Relaxed structures: amorphous SiO2/HfO2 with an oxide layer of 75% Al and 25% Yb

Each slab has the added oxide between SiO2 below and HfO2 above. Learned potentials melted, quenched and relaxed it. DFT then relaxed only its middle, for up to 12 steps.

A slab (Al6Hf24O108Si24Yb2), relaxed in r2SCAN:
164
Lattice="10.5 0 0 0 10.5 0 0 0 29" pbc="T T F"
O 7.79 6.24 5.478
O 4.939 6.402 5.53
O 10.41 6.859 5.469
O 6.233 4.165 5.704
O 9.533 4.225 5.809
O 0.733 9.463 5.84
O 2.525 7.428 5.853
O 2.498 0.951 6.019
Si 6.339 5.727 6.034
O 10.414 1.648 6.125
O 7.831 2.153 6.1
Si 9.263 5.832 6.061
Si 0.988 7.881 6.189
O 5.089 1.95 6.262
Si 1.001 0.464 6.466
Si 9.294 2.764 6.534
Si 6.422 2.822 6.571
Si 3.802 6.824 6.645
Si 3.625 1.691 6.93
O 2.949 3.075 7.417
O 6.349 5.993 7.64
O 4.55 7.909 7.611
O 3.467 5.588 7.679
O 9.305 6.053 7.685
O 0.857 7.606 7.791
O 1.061 4.887 8.028
O 0.977 0.293 8.072
O 7.126 8.416 8.115
O 3.947 0.714 8.164
O 9.174 3.035 8.158
O 6.599 3.22 8.158
Si 2.572 4.368 8.291
Si 5.906 7.375 8.346
Si 0.24 6.236 8.421
O 9.079 9.995 8.804
O 6.504 0.295 8.908
Si 7.905 3.385 9.135
Si 7.565 9.588 9.134
Si 4.932 0.341 9.368
Si 0.065 10.314 9.363
O 3.012 4.205 9.814
O 4.281 9.434 9.785
O 7.949 4.826 9.877
O 5.415 7.142 9.897
O 0.261 6.515 10
O 0.808 9.089 10.107
O 8.171 2.3 10.343
Si 4.212 8.042 10.541
O 10.303 0.805 10.629
O 2.737 7.411 10.584
O 4.857 1.262 10.689
O 7.475 9.185 10.693
Si 1.125 7.659 10.766
Si 2.893 4.18 11.427
Si 9.131 1.634 11.466
Si 7.84 5.053 11.505
O 1.378 4.625 11.769
O 2.995 2.61 11.852
O 7.312 6.514 11.91
Si 4.027 1.383 12.079
O 6.931 3.922 12.122
O 4.729 8.401 12.071
O 9.331 5.019 12.162
O 3.9 5.134 12.222
O 10.293 2.569 12.263
O 0.75 7.564 12.319
Hf 6.8 8.293 12.271
O 3.131 0.081 12.49
Si 0.083 4.152 12.583
O 8.319 1.016 12.699
O 5.051 1.642 13.308
Yb 1.123 0.795 13.463
Al 3.616 8.961 13.478
O 10.117 9.703 13.47
Si 0.502 8.353 13.73
Yb 6.654 3.072 13.913
Al 4.14 5.625 13.876
O 7.493 8.918 13.91
O 1.929 9.085 14.058
O 0.432 4.233 14.169
O 4.042 7.337 14.277
O 2.169 2.243 14.434
O 5.415 4.671 14.707
O 4.657 9.691 14.706
Hf 8.535 10.462 14.662
O 10.339 7.436 14.837
Al 5.236 0.806 14.883
Si 1.791 3.689 14.949
O 2.982 4.757 14.948
O 6.96 1.084 15.042
O 10.008 1.38 15.063
O 8.12 3.725 15.284
O 7.692 6.741 15.993
O 4.554 1.741 16.143
Al 9.167 7.648 16.117
Hf 9.727 2.924 16.326
Al 4.485 4.582 16.296
Al 7.578 5.066 16.314
Hf 4.532 8.302 16.26
O 1.119 3.601 16.438
O 8.995 9.436 16.508
O 4.191 6.347 16.715
O 6.118 4.486 17.194
O 3.208 9.426 17.157
O 9.09 4.732 17.312
O 5.858 9.398 17.277
O 3.257 4.147 17.589
O 9.994 7.356 17.703
Hf 4.487 0.831 17.895
O 10.316 2.242 18.051
Hf 1.604 3.078 18.412
O 2.748 1.501 18.512
Hf 3.36 6.006 18.55
Hf 9.415 9.138 18.648
O 5.852 1.962 18.678
O 1.911 7.28 18.75
Hf 9.517 5.801 18.912
O 4.573 7.559 18.92
Hf 6.179 3.794 19.115
O 8.014 7.531 19.09
Hf 6.299 8.627 19.136
Hf 2.592 9.044 19.067
O 0.836 4.817 19.36
O 0.737 9.781 19.358
O 7.837 10.042 19.455
O 7.873 4.797 19.569
O 4.593 4.853 19.633
O 4.467 10.02 19.557
O 2.662 3.506 21.176
O 6.16 3.504 21.176
O 9.661 3.505 21.178
O 2.659 8.755 21.178
O 6.161 8.755 21.18
O 9.661 8.755 21.18
O 2.662 0.78 21.372
O 6.164 0.779 21.372
O 9.661 0.779 21.377
O 2.664 6.03 21.37
O 6.161 6.03 21.373
O 9.662 6.028 21.376
Hf 0.913 4.916 21.661
Hf 4.412 4.916 21.661
Hf 7.91 4.917 21.661
Hf 0.912 10.166 21.664
Hf 4.412 10.167 21.661
Hf 7.911 10.166 21.666
Hf 2.663 2.252 22.759
Hf 6.162 2.251 22.76
Hf 9.662 2.251 22.761
Hf 2.663 7.5 22.76
Hf 6.161 7.501 22.762
Hf 9.663 7.501 22.762
O 0.912 3.542 23.131
O 4.411 3.544 23.133
O 7.908 3.543 23.132
O 0.912 8.791 23.134
O 4.408 8.794 23.131
O 7.911 8.793 23.137
O 0.912 1.103 23.187
O 4.413 1.104 23.186
O 7.911 1.104 23.191
O 0.915 6.351 23.186
O 4.412 6.353 23.189
O 7.91 6.354 23.186

A slab (Al6Hf24O108Si24Yb2), relaxed in r2SCAN:
164
Lattice="10.5 0 0 0 10.5 0 0 0 29" pbc="T T F"
O 8.519 3.264 5.533
O 7.074 5.351 5.463
O 4.987 6.878 5.622
O 9.658 9.838 5.654
O 0.181 1.954 5.802
O 0.359 4.674 5.814
O 10.15 7.222 5.825
O 5.812 2.971 5.901
O 3.707 4.437 5.937
O 2.232 6.563 5.892
O 7.643 7.976 5.903
Si 7.146 3.866 6.131
Si 6.57 6.749 6.113
Si 9.993 3.36 6.225
Si 3.713 6.039 6.285
Si 9.18 8.419 6.33
Si 0.732 6.16 6.394
Si 0.029 0.477 6.453
O 3.584 1.677 6.545
Si 4.358 3.107 6.634
O 1.559 10.446 6.662
Si 2.772 0.63 7.504
O 6.54 6.491 7.701
O 9.819 3.483 7.836
O 7.267 3.893 7.756
O 9.779 0.637 7.898
O 3.912 6.239 7.889
O 9.44 8.628 7.949
O 0.684 6.24 8.024
O 3.672 9.899 8.106
O 4.418 3.445 8.205
O 2.139 1.494 8.732
Si 8.556 4.02 8.711
Si 5.299 6.483 8.713
O 8.817 5.601 9.034
Si 9.726 9.904 8.974
O 5.177 7.982 9.335
Si 10.397 6.056 9.42
Si 4.101 9.161 9.532
Si 4.381 3.874 9.746
O 8.274 9.926 9.736
O 5.281 5.258 9.814
O 0.506 10.222 9.943
O 8.291 3.134 10.022
Si 1.54 0.997 10.142
O 0.426 4.775 10.216
O 0.359 7.359 10.328
O 2.79 8.626 10.326
O 5.257 10.323 10.345
O 4.923 2.495 10.429
O 2.924 4.074 10.419
O 0.88 2.301 10.729
Si 7.13 10.159 10.842
O 2.908 0.654 10.973
Si 1.431 3.818 11.014
Si 4.441 1.148 11.171
Si 1.615 7.873 11.292
O 7.468 1.085 11.477
Si 8.051 2.671 11.559
O 6.989 8.859 11.728
O 2.37 6.732 12.117
O 6.847 3.418 12.302
O 9.394 2.786 12.417
O 0.937 8.868 12.445
O 1.279 3.972 12.594
O 4.858 1.206 12.676
O 4.906 7.429 12.704
Si 6.35 8.063 13.029
Al 5.913 2.417 13.374
Si 10.34 3.74 13.395
O 7.325 6.824 13.448
O 9.656 5.186 13.509
Al 3.403 7.08 13.514
Si 0.827 8.706 14.084
O 6.211 9.105 14.206
Al 8.848 6.427 14.348
O 5.14 3.551 14.451
O 2.225 8.001 14.541
O 6.754 1.529 14.629
O 9.875 7.907 14.558
O 0.13 2.961 14.739
Yb 5.961 5.498 14.886
O 4.008 6.395 15.071
O 0.496 9.963 15.061
Al 6.539 10.393 15.256
O 7.965 5.935 15.76
Al 9.605 9.207 15.889
O 8.075 9.993 16.025
O 5.04 0.344 16.154
Hf 5.562 2.446 16.194
O 1.223 6.115 16.207
Al 2.74 6.984 16.243
O 6.186 4.345 16.648
Yb 0.207 2.471 16.697
O 9.581 4.029 17.44
O 2.922 8.471 17.365
O 4.211 2.925 17.534
O 6.868 1.634 17.568
O 9.918 8.943 17.603
O 2.624 0.706 17.679
O 9.932 0.863 17.73
Hf 7.96 5.3 17.752
O 3.136 5.94 17.823
Hf 0.794 5.236 17.867
O 9.647 6.441 17.89
O 6.184 6.526 17.876
Hf 4.338 9.998 17.884
O 6.28 9.387 17.997
O 1.594 3.366 18.113
Hf 8.077 10.455 18.168
Hf 1.023 10.22 18.328
Hf 4.879 4.846 18.372
O 6.815 4.09 18.994
Hf 2.899 2.237 19.225
Hf 6.232 2.276 19.445
Hf 2.885 7.391 19.355
Hf 9.75 7.667 19.41
Hf 6.335 7.803 19.403
O 4.572 0.911 19.497
O 1.157 8.642 19.521
O 4.401 8.71 19.492
O 8.162 8.891 19.522
O 1.093 6.128 19.694
O 1.304 0.941 19.829
O 7.799 1.018 19.833
O 4.409 3.524 19.841
O 8.025 6.356 19.759
O 4.596 6.235 19.884
O 2.797 2.139 21.47
O 6.302 2.135 21.469
O 9.8 2.138 21.473
O 2.797 7.389 21.471
O 6.302 7.386 21.466
O 9.803 7.387 21.467
O 2.8 4.86 21.666
O 6.3 4.858 21.66
O 9.801 4.859 21.668
O 2.799 10.111 21.668
O 6.301 10.107 21.663
O 9.8 10.11 21.663
Hf 8.051 5.973 21.949
Hf 1.048 0.725 21.955
Hf 4.551 0.723 21.952
Hf 8.05 0.725 21.953
Hf 1.051 5.975 21.955
Hf 4.551 5.974 21.951
Hf 2.8 3.387 23.055
Hf 6.3 3.388 23.052
Hf 9.8 3.387 23.059
Hf 2.799 8.638 23.056
Hf 6.301 8.636 23.052
Hf 9.799 8.636 23.053
O 1.05 2.093 23.43
O 4.55 2.091 23.424
O 8.051 2.092 23.429
O 1.048 7.342 23.429
O 4.552 7.34 23.425
O 8.051 7.342 23.422
O 1.051 4.535 23.482
O 4.551 4.533 23.478
O 8.046 4.535 23.48
O 1.047 9.785 23.48
O 4.551 9.782 23.479
O 8.049 9.784 23.48

A slab (Al6Hf24O108Si24Yb2), relaxed in r2SCAN:
164
Lattice="10.5 0 0 0 10.5 0 0 0 29" pbc="T T F"
O 1.726 0.815 5.479
O 8.563 4.352 5.533
O 8.873 7.211 5.612
O 9.904 9.843 5.6
O 4.494 1.259 5.678
O 7.326 1.817 5.803
O 9.898 2.016 5.837
O 2.766 3.223 5.86
Si 0.227 0.651 6.141
O 5.592 3.574 6.084
O 6.58 5.995 6.141
Si 2.967 1.622 6.171
Si 8.563 2.838 6.218
Si 8.208 5.837 6.189
Si 5.797 2.002 6.346
O 1.761 5.754 6.365
Si 9.53 8.482 6.428
Si 2.728 4.519 6.814
Si 5.654 4.928 6.95
O 0.451 7.987 6.982
O 4.114 5.325 7.075
Si 1.43 6.865 7.516
O 8.553 8.902 7.641
O 0.432 0.506 7.757
O 2.876 1.287 7.766
O 8.455 3.114 7.832
O 8.64 5.703 7.76
O 5.712 1.647 7.917
O 2.737 7.598 8.146
O 2.188 3.916 8.229
O 6.353 4.644 8.396
Si 7.969 4.474 8.606
Si 1.719 0.686 8.741
O 0.811 6.047 8.768
Si 8.082 9.222 9.139
O 6.681 10.021 9.059
O 2.088 9.719 9.199
Si 5.584 2.16 9.496
Si 1.807 4.929 9.477
Si 2.953 8.425 9.48
O 7.572 7.68 9.599
O 4.493 8.765 9.801
O 7.12 2.452 10.044
O 3.249 5.466 9.975
O 4.753 3.417 10.088
O 8.14 5.054 10.12
O 1.653 1.411 10.219
Si 5.532 9.905 10.184
O 4.901 0.889 10.26
O 8.884 9.752 10.433
Si 7.313 6.439 10.627
O 5.749 5.943 10.658
O 1.07 4.306 10.757
Si 4.529 4.887 10.786
O 2.321 7.704 10.767
O 9.401 3.16 11.347
Si 7.911 2.595 11.446
O 6.359 9.583 11.561
Si 7.907 10.007 11.746
Si 1.815 0.952 11.815
O 8.076 1.085 12.017
Si 0.052 4.085 11.98
O 2.584 9.998 12.043
O 7.802 6.909 12.062
Si 2.102 8.446 12.175
O 0.349 0.836 12.446
O 4.123 4.806 12.369
O 7.1 3.325 12.635
O 0.614 8.302 12.633
O 2.737 1.971 12.722
O 10.119 5.484 12.73
O 8.58 9.533 13.132
O 3.168 7.627 13.193
Yb 9.375 7.486 13.253
O 0.683 3.461 13.358
Al 9.612 0.474 13.582
Al 3.508 5.867 13.566
Si 7.258 2.83 14.186
O 8.79 2.035 14.316
Hf 2.49 2.897 14.419
Al 0.375 5.13 14.358
O 2.171 5.062 14.37
O 6.215 1.65 14.523
Al 3.891 8.104 14.806
O 4.512 6.436 14.941
O 10.405 10.145 14.945
O 0.003 6.806 15.022
O 7.023 4.154 15.086
O 5.038 9.284 15.103
O 0.986 1.955 15.355
O 3.371 1.102 15.462
Al 9.873 2.59 15.65
O 9.931 4.329 15.621
O 2.367 8.589 15.596
Hf 1.606 0.029 15.787
Hf 5.331 0.545 15.838
O 3.787 3.939 16.068
Hf 5.518 5.116 16.289
Hf 0.787 7.641 16.593
O 7.109 6.402 16.783
O 7.095 9.759 16.849
O 8.764 2.309 16.977
Yb 8.42 4.628 17.169
O 0.911 9.663 17.424
O 6.445 3.865 17.532
O 5.848 1.385 17.56
O 1.308 3.139 17.608
O 1.613 6.196 17.596
O 9.614 7.132 17.759
Hf 7.693 8.092 17.785
Hf 2.835 4.365 17.881
Hf 7.856 0.78 18.08
O 4.578 5.778 18.121
O 8.815 9.495 18.739
O 3.836 3.131 18.958
O 9.612 4.561 18.956
O 9.583 1.275 19.121
Hf 5.722 2.864 19.147
Hf 0.311 2.82 19.264
Hf 0.319 6.202 19.291
Hf 0.223 10.027 19.334
O 6.644 7.636 19.387
Al 5.661 6.162 19.517
O 1.61 4.674 19.737
O 1.033 8.101 19.694
O 1.461 1.095 19.753
O 6.949 1.327 19.759
O 6.547 4.673 19.828
O 0.248 2.86 21.376
O 5.498 2.86 21.382
O 0.246 6.361 21.378
O 5.496 6.362 21.383
O 0.246 9.859 21.377
O 5.495 9.861 21.383
O 2.777 2.861 21.576
O 8.025 2.861 21.579
O 2.775 6.36 21.576
O 8.023 6.364 21.58
O 2.774 9.861 21.577
O 8.023 9.861 21.58
Hf 1.663 1.111 21.86
Hf 6.912 1.112 21.868
Hf 1.664 4.609 21.861
Hf 6.914 4.611 21.866
Hf 1.662 8.11 21.861
Hf 6.91 8.112 21.869
Hf 4.249 2.859 22.966
Hf 9.501 2.86 22.964
Hf 4.247 6.359 22.967
Hf 9.499 6.361 22.964
Hf 4.246 9.86 22.967
Hf 9.499 9.86 22.964
O 0.294 1.111 23.332
O 5.543 1.11 23.339
O 0.295 4.608 23.332
O 5.543 4.61 23.337
O 0.294 8.111 23.335
O 5.542 8.11 23.342
O 3.102 1.111 23.39
O 8.354 1.112 23.393
O 3.103 4.61 23.39
O 8.355 4.613 23.392
O 3.101 8.11 23.389
O 8.354 8.113 23.393

A slab (Al6Hf24O108Si24Yb2), relaxed in r2SCAN:
164
Lattice="10.5 0 0 0 10.5 0 0 0 29" pbc="T T F"
O 9.453 1.031 5.485
O 2.692 1.472 5.497
O 0.976 9.902 5.477
O 3.265 4.152 5.719
O 4.354 6.725 5.743
O 9.105 8.671 5.683
O 3.424 9.337 5.67
O 8.498 3.562 5.866
Si 9.963 10.041 5.996
O 0.69 3.065 6.115
Si 2.359 10.477 6.092
Si 2.338 2.895 6.247
O 5.934 4.643 6.154
O 8.193 6.123 6.21
Si 9.647 2.476 6.279
Si 4.397 5.188 6.358
Si 4.208 8.184 6.49
Si 7.524 4.675 6.595
Si 8.807 7.499 6.816
O 5.645 8.907 6.768
O 9.979 10.101 7.618
O 2.252 0.192 7.724
O 10.143 7.243 7.68
O 9.347 2.107 7.843
O 2.799 2.696 7.804
O 3.351 7.867 7.843
O 3.961 5.355 7.926
O 7.769 8.031 7.923
O 7.481 0.161 7.97
Si 6.704 9.219 7.953
O 7.533 4.379 8.181
Si 9.003 0.622 8.4
Si 2.952 1.328 8.668
Si 3.072 6.487 8.678
O 1.5 6.109 8.812
O 4.458 0.77 8.932
Si 0.312 7.135 9.161
O 5.957 8.93 9.371
O 6.463 2.379 9.488
Si 7.237 3.788 9.624
O 9.13 0.796 10.039
O 1.192 8.239 10.043
Si 5.292 1.514 10.146
O 2.17 1.556 10.052
O 9.578 6.626 10.085
O 3.491 6.814 10.198
O 8.594 3.393 10.458
O 6.352 4.841 10.467
O 3.607 9.351 10.636
Si 5.248 9.29 10.77
Si 2.638 8.061 10.858
O 5.792 0.328 11.114
Si 9.08 1.999 11.144
O 4.362 2.461 11.063
Si 2.766 2.329 11.368
O 2.225 3.842 11.499
Si 9.322 6.575 11.687
O 0.01 2.356 11.867
Si 6.513 5.163 12.047
O 5.619 8.556 12.129
O 7.8 6.138 12.152
Al 0.71 4.054 12.255
O 10.281 5.439 12.299
O 2.473 7.745 12.407
O 9.571 7.971 12.423
O 8.248 1.65 12.508
O 2.387 1.42 12.669
O 6.707 3.71 12.797
O 5.219 5.72 12.827
Al 0.846 1.719 13.401
Si 7.283 2.421 13.59
Yb 5.551 9.803 13.802
O 0.847 3.459 13.941
Al 3.021 7.359 13.961
O 6.216 1.333 14.059
Al 4.554 4.747 14.096
O 3.814 3.173 14.309
Yb 8.939 7.943 14.337
O 3.032 5.644 14.501
O 0.225 0.757 14.71
O 7.023 8.567 14.703
O 4.44 8.06 14.848
O 7.87 3.122 15.019
O 1.821 8.188 14.966
O 3.859 0.254 15.067
O 8.173 6.174 15.237
Si 3.824 1.862 15.29
Hf 1.891 4.25 15.531
O 5.672 4.892 15.464
O 0.431 5.946 15.697
Hf 6.257 6.969 15.738
O 2.365 2.251 15.994
Si 0.903 7.492 16.094
Al 6.484 3.335 16.217
Hf 9.129 4.719 16.227
O 10.028 8.395 16.205
O 5.031 2.247 16.369
Hf 0.599 1.22 16.526
O 0.04 3.223 16.515
Hf 3.613 9.04 16.629
O 5.412 9.81 17.082
O 4.93 7.234 17.197
O 2.162 0.094 17.35
O 7.416 4.384 17.304
O 1.983 7.65 17.303
O 7.392 7.793 17.346
O 2.084 4.632 17.444
O 7.189 1.718 17.485
Al 5.613 0.983 17.562
O 9.638 0.453 17.823
Hf 8.959 8.996 17.971
O 9.588 5.368 18.12
Hf 5.885 8.142 18.712
O 3.814 8.751 18.783
O 4.555 1.245 18.883
Hf 0.822 4.429 18.88
O 10.353 8.21 18.886
Hf 2.716 1.002 19.247
Hf 8.289 1.524 19.163
O 9.47 3.115 19.226
Hf 7.918 4.692 19.247
O 7.341 9.772 19.232
Hf 1.875 8.065 19.274
O 1.666 2.682 19.548
O 6.736 6.38 19.625
O 6.965 2.968 19.747
O 1.457 6.157 19.744
O 1.573 9.959 19.835
O 2.896 1.102 21.355
O 8.146 1.101 21.357
O 2.895 4.596 21.353
O 8.145 4.598 21.358
O 2.894 8.101 21.351
O 8.143 8.099 21.356
O 5.617 1.097 21.545
O 0.366 4.6 21.549
O 5.616 8.095 21.547
O 0.368 1.104 21.552
O 5.617 4.593 21.55
O 0.366 8.101 21.551
Hf 6.735 2.846 21.838
Hf 1.485 2.852 21.84
Hf 1.48 6.349 21.835
Hf 6.731 6.345 21.839
Hf 6.733 9.847 21.838
Hf 1.482 9.852 21.837
Hf 4.15 1.095 22.939
Hf 9.398 1.101 22.942
Hf 4.146 4.593 22.939
Hf 9.398 4.598 22.942
Hf 4.144 8.095 22.936
Hf 9.395 8.098 22.941
O 2.854 2.85 23.315
O 8.104 2.849 23.315
O 2.85 6.351 23.306
O 8.1 6.352 23.314
O 2.852 9.847 23.31
O 8.101 9.849 23.313
O 5.296 2.842 23.364
O 0.046 2.852 23.368
O 0.042 6.348 23.364
O 5.291 6.344 23.363
O 5.294 9.846 23.36
O 0.043 9.851 23.363

A slab (Al6Hf24O108Si24Yb2), relaxed in r2SCAN:
164
Lattice="10.5 0 0 0 10.5 0 0 0 29" pbc="T T F"
O 9.097 1.572 5.385
O 8.231 4.339 5.473
O 7.171 6.848 5.475
O 8.261 9.441 5.53
O 0.413 10.182 5.774
Si 9.341 0.075 6.036
O 5.529 4.785 6.145
O 3.192 10.084 6.126
Si 8.939 3.014 6.177
Si 7.1 5.345 6.155
Si 7.196 8.347 6.163
O 5.653 8.899 6.18
O 5.599 0.946 6.359
O 2.897 3.779 6.598
O 10.487 3.394 6.688
Si 4.717 10.113 6.746
Si 1.708 10.411 6.758
O 1.726 1.472 7.196
O 7.702 2.66 7.2
Si 4.393 4.19 7.204
Si 1.526 3.075 7.262
Si 6.295 1.896 7.497
O 9.164 0.213 7.653
O 7.541 5.536 7.715
O 7.702 8.119 7.692
O 5.116 2.912 7.899
O 1.435 9.415 8.014
O 4.138 5.215 8.436
O 4.487 10.1 8.355
O 6.744 0.899 8.689
Si 7.386 6.855 8.659
O 1.603 3.578 8.795
Si 8.28 0.438 8.974
O 5.848 6.997 9.158
Si 1.514 9.037 9.545
Si 4.756 5.945 9.735
O 8.955 1.686 9.755
O 1.189 7.476 9.835
Si 4.326 10.057 9.944
O 8.326 6.693 9.975
O 8.086 9.768 10.082
O 2.983 9.203 10.169
O 0.486 10.047 10.263
Si 1.351 3.709 10.386
O 4.042 1.019 10.549
O 3.674 6.753 10.599
O 10.29 3.601 10.745
O 5.456 4.875 10.747
O 5.551 9.384 10.719
O 1.751 5.155 10.905
Si 2.097 6.696 10.954
Si 9.365 2.355 11.164
O 2.22 2.667 11.242
Si 7.022 9.644 11.331
Si 8.181 6.858 11.576
Si 3.093 1.418 11.807
Si 0.547 10.475 11.826
O 7.462 8.228 12
O 10.197 1.295 12.066
O 8.22 2.851 12.137
O 2.074 0.225 12.239
Si 5.961 4.803 12.284
O 7.382 5.642 12.336
O 6.998 0.346 12.391
O 9.586 6.771 12.414
O 1.701 7.326 12.402
O 10.406 9.28 12.669
O 5.904 3.311 12.899
Al 7.048 1.958 13.037
O 3.918 1.743 13.105
Si 0.291 7.776 13.072
O 4.945 5.49 13.378
Yb 3.952 3.408 14.232
O 2.243 4.623 14.428
Yb 8.769 6.331 14.646
O 10.494 7.579 14.608
Al 5.715 6.089 14.838
O 6.8 7.454 14.762
O 7.162 1.855 14.892
O 7.057 4.92 15.148
O 2.179 2.111 15.398
O 0.42 10.315 15.819
Al 6.917 3.384 15.928
Hf 1.313 4.051 15.921
O 10.162 5.337 15.942
Al 6.718 0.546 16.017
Si 0.955 1.297 16.03
O 10.288 2.495 16.02
O 5.128 3.016 16.014
O 8.001 9.825 16.029
O 4.571 6.219 16.127
Al 6.92 8.394 16.192
O 5.567 9.71 16.381
O 8.682 7.491 16.67
Hf 9.677 9.358 17.066
O 8.001 3.575 17.392
O 2.821 3.948 17.386
O 6.365 1.355 17.572
O 1.116 1.354 17.699
Hf 9.97 6.232 17.735
O 6.263 7.717 17.729
O 0.664 7.863 17.659
Hf 4.578 2.659 17.945
O 0.359 4.357 18.025
Hf 4.703 6.362 18.022
Al 4.866 9.656 18.047
O 8.999 0.707 18.06
Hf 9.787 2.561 18.113
O 5.53 4.463 18.126
O 3.852 0.618 18.294
O 3.736 8.328 18.407
O 8.892 8.882 18.947
O 8.406 5.963 19.011
Hf 7.184 4.306 19.244
O 3.079 6.031 19.168
Hf 1.93 7.83 19.242
Hf 2.152 1.02 19.348
Hf 7.361 0.997 19.287
Hf 1.976 4.343 19.257
Hf 7.407 7.754 19.364
O 6.102 9.711 19.524
O 3.243 2.765 19.554
O 5.947 2.538 19.731
O 8.475 2.7 19.674
O 0.647 6.22 19.726
O 1.252 9.691 19.716
O 0.686 2.564 19.794
O 5.983 6.191 19.824
O 1.904 0.892 21.395
O 7.156 0.899 21.402
O 1.907 4.396 21.396
O 7.157 4.39 21.402
O 1.906 7.894 21.4
O 7.156 7.894 21.401
O 4.628 0.895 21.591
O 9.877 0.893 21.591
O 4.629 4.393 21.595
O 9.879 4.395 21.593
O 4.63 7.893 21.595
O 9.877 7.894 21.594
Hf 0.493 2.644 21.877
Hf 5.746 2.644 21.887
Hf 0.494 6.145 21.883
Hf 5.743 6.143 21.884
Hf 0.494 9.644 21.881
Hf 5.743 9.645 21.882
Hf 3.157 0.892 22.98
Hf 8.409 0.893 22.985
Hf 3.157 4.392 22.983
Hf 8.409 4.393 22.986
Hf 3.158 7.892 22.984
Hf 8.408 7.893 22.985
O 1.863 2.645 23.35
O 4.304 2.641 23.409
O 7.114 2.647 23.365
O 9.557 2.643 23.406
O 1.863 6.144 23.358
O 4.304 6.142 23.409
O 7.114 6.145 23.357
O 9.555 6.144 23.409
O 1.863 9.648 23.355
O 4.304 9.643 23.406
O 7.113 9.647 23.355
O 9.555 9.644 23.409

A slab (Al6Hf24O108Si24Yb2), relaxed in r2SCAN:
164
Lattice="10.5 0 0 0 10.5 0 0 0 29" pbc="T T F"
O 8.393 4.509 5.322
O 8.244 7.063 5.312
O 7.973 9.884 5.397
O 0.347 5.81 5.534
O 7.394 2.097 5.665
O 5.726 4.216 5.797
O 3.001 4.612 5.826
Si 9.213 5.822 5.849
O 9.852 1.128 6.001
Si 7.237 3.66 6.101
Si 8.248 0.815 6.173
O 0.649 3.451 6.244
Si 8.273 8.459 6.154
Si 1.443 4.853 6.337
O 4.195 2.248 6.434
Si 4.308 3.884 6.521
O 9.821 8.393 6.59
Si 0.405 1.994 6.881
O 1.873 1.411 7.131
O 1.326 9.439 7.401
Si 3.43 1.327 7.521
O 9.158 5.789 7.476
O 7.431 8.527 7.569
O 3.8 10.243 7.626
O 7.784 0.582 7.727
O 7.485 3.846 7.714
O 1.698 5.361 7.867
Si 0.031 8.687 7.993
O 4.382 4.26 8.125
O 3.086 7.684 8.188
Si 2.68 9.255 8.248
O 10.147 2.132 8.276
Si 8.338 4.94 8.572
Si 7.905 9.722 8.608
Si 1.965 6.646 8.807
O 0.535 7.417 8.864
O 9.495 9.501 8.937
O 3.798 1.893 8.993
Si 3.993 3.421 9.495
O 7.422 5.887 9.499
O 9.35 4.146 9.591
Si 9.914 2.62 9.812
O 2.267 9.548 9.831
O 6.848 9.931 9.793
O 2.493 3.833 9.953
O 2.306 6.299 10.296
O 8.679 1.693 10.413
O 0.613 2.38 10.885
O 4.889 3.592 10.862
Si 7.064 6.523 10.919
O 5.436 6.728 10.963
Si 2.065 4.89 11.076
O 7.734 8.001 11.143
Si 6.909 9.387 11.302
Si 2.031 9.174 11.383
O 3.116 8.047 11.848
Si 8.778 1.109 11.905
O 0.735 5.023 11.913
Si 4.672 7.681 12.033
O 5.463 9.114 11.965
O 10.181 0.382 12.211
Al 1.602 1.703 12.216
O 3.239 5.104 12.238
O 7.601 5.719 12.206
O 0.729 8.513 12.15
O 7.611 10.492 12.246
O 2.187 10.491 12.298
Si 4.176 3.739 12.394
O 3.086 2.566 12.476
O 8.55 2.313 12.978
Yb 1.4 6.64 13.118
O 4.678 7.047 13.494
O 5.12 3.925 13.675
Si 8.08 6.139 13.704
Hf 0.525 9.961 13.796
O 9.698 6.128 13.879
O 1.284 1.37 14.063
O 7.419 7.594 14.188
Si 8.864 2.027 14.534
O 9.244 0.36 14.591
O 7.584 4.958 14.685
Al 5.732 7.528 14.725
O 1.174 8.188 14.824
Al 10.281 4.878 15.01
O 1.496 5.517 14.954
O 9.898 3.149 15.08
Al 5.936 4.531 15.091
O 5.382 9.182 15.227
O 7.502 1.843 15.414
Yb 7.373 10.087 15.403
Al 1.546 1.41 15.767
O 5.539 6.208 15.883
O 0.624 10.447 16.171
Hf 1.407 6.924 16.447
O 3.077 0.882 16.51
O 5.888 3.695 16.614
O 10.212 5.503 16.672
Hf 4.168 9.76 16.754
O 8.128 8.824 17.002
O 1.21 2.448 17.13
O 5.921 0.428 17.205
O 3.072 7.978 17.164
Hf 7.011 2.351 17.412
Al 5.956 6.497 17.552
O 0.111 7.986 17.713
Hf 10.001 9.991 17.712
O 8.397 0.744 17.776
O 2.008 5.18 17.823
O 5.58 8.268 17.807
O 8.784 3.442 17.946
Hf 0.281 4.051 18.011
O 7.548 6.066 18.172
Hf 7.023 9.76 18.523
Hf 2.337 1.443 18.596
O 3.482 10.033 18.731
O 3.587 2.878 18.885
O 4.842 6.067 18.89
Hf 9.104 7.266 18.853
Hf 3.974 8.133 19.238
O 0.767 10.454 19.224
O 6.616 2.968 19.312
Hf 3.307 4.812 19.291
O 10.034 5.547 19.38
O 8.75 9.245 19.423
Hf 8.013 4.456 19.473
O 1.014 2.762 19.603
O 2.492 6.661 20.009
O 5.778 9.334 19.975
O 7.736 6.767 20.581
O 10.077 7.867 20.768
O 9.276 3.788 20.95
O 4.332 4.377 21.101
O 6.963 0.996 21.21
O 9.67 1.1 21.238
O 6.86 4.443 21.219
O 4.399 7.847 21.225
Hf 0.257 9.907 21.175
O 4.349 0.998 21.261
O 1.578 4.47 21.444
Hf 0.908 6.466 21.426
Hf 5.839 2.724 21.596
Hf 5.945 6.257 21.626
Hf 0.507 2.668 21.703
O 1.649 0.811 21.768
Hf 5.746 9.937 21.939
O 1.671 8.415 21.974
Hf 8.521 7.679 22.298
O 6.545 8.205 22.428
Hf 8.432 4.371 22.622
O 9.824 6.103 22.634
Hf 3.125 4.473 22.746
O 9.259 9.578 22.737
Hf 8.299 1.057 22.774
Hf 3.225 1.193 22.907
Hf 3.365 7.82 22.883
O 4.472 2.794 23.137
O 7.193 2.809 23.105
O 7.394 6.045 23.124
O 4.551 6.085 23.145
O 2.096 6.228 23.187
O 9.668 2.727 23.256
O 1.994 2.803 23.308
O 3.926 9.774 23.331
O 6.683 0.114 23.514
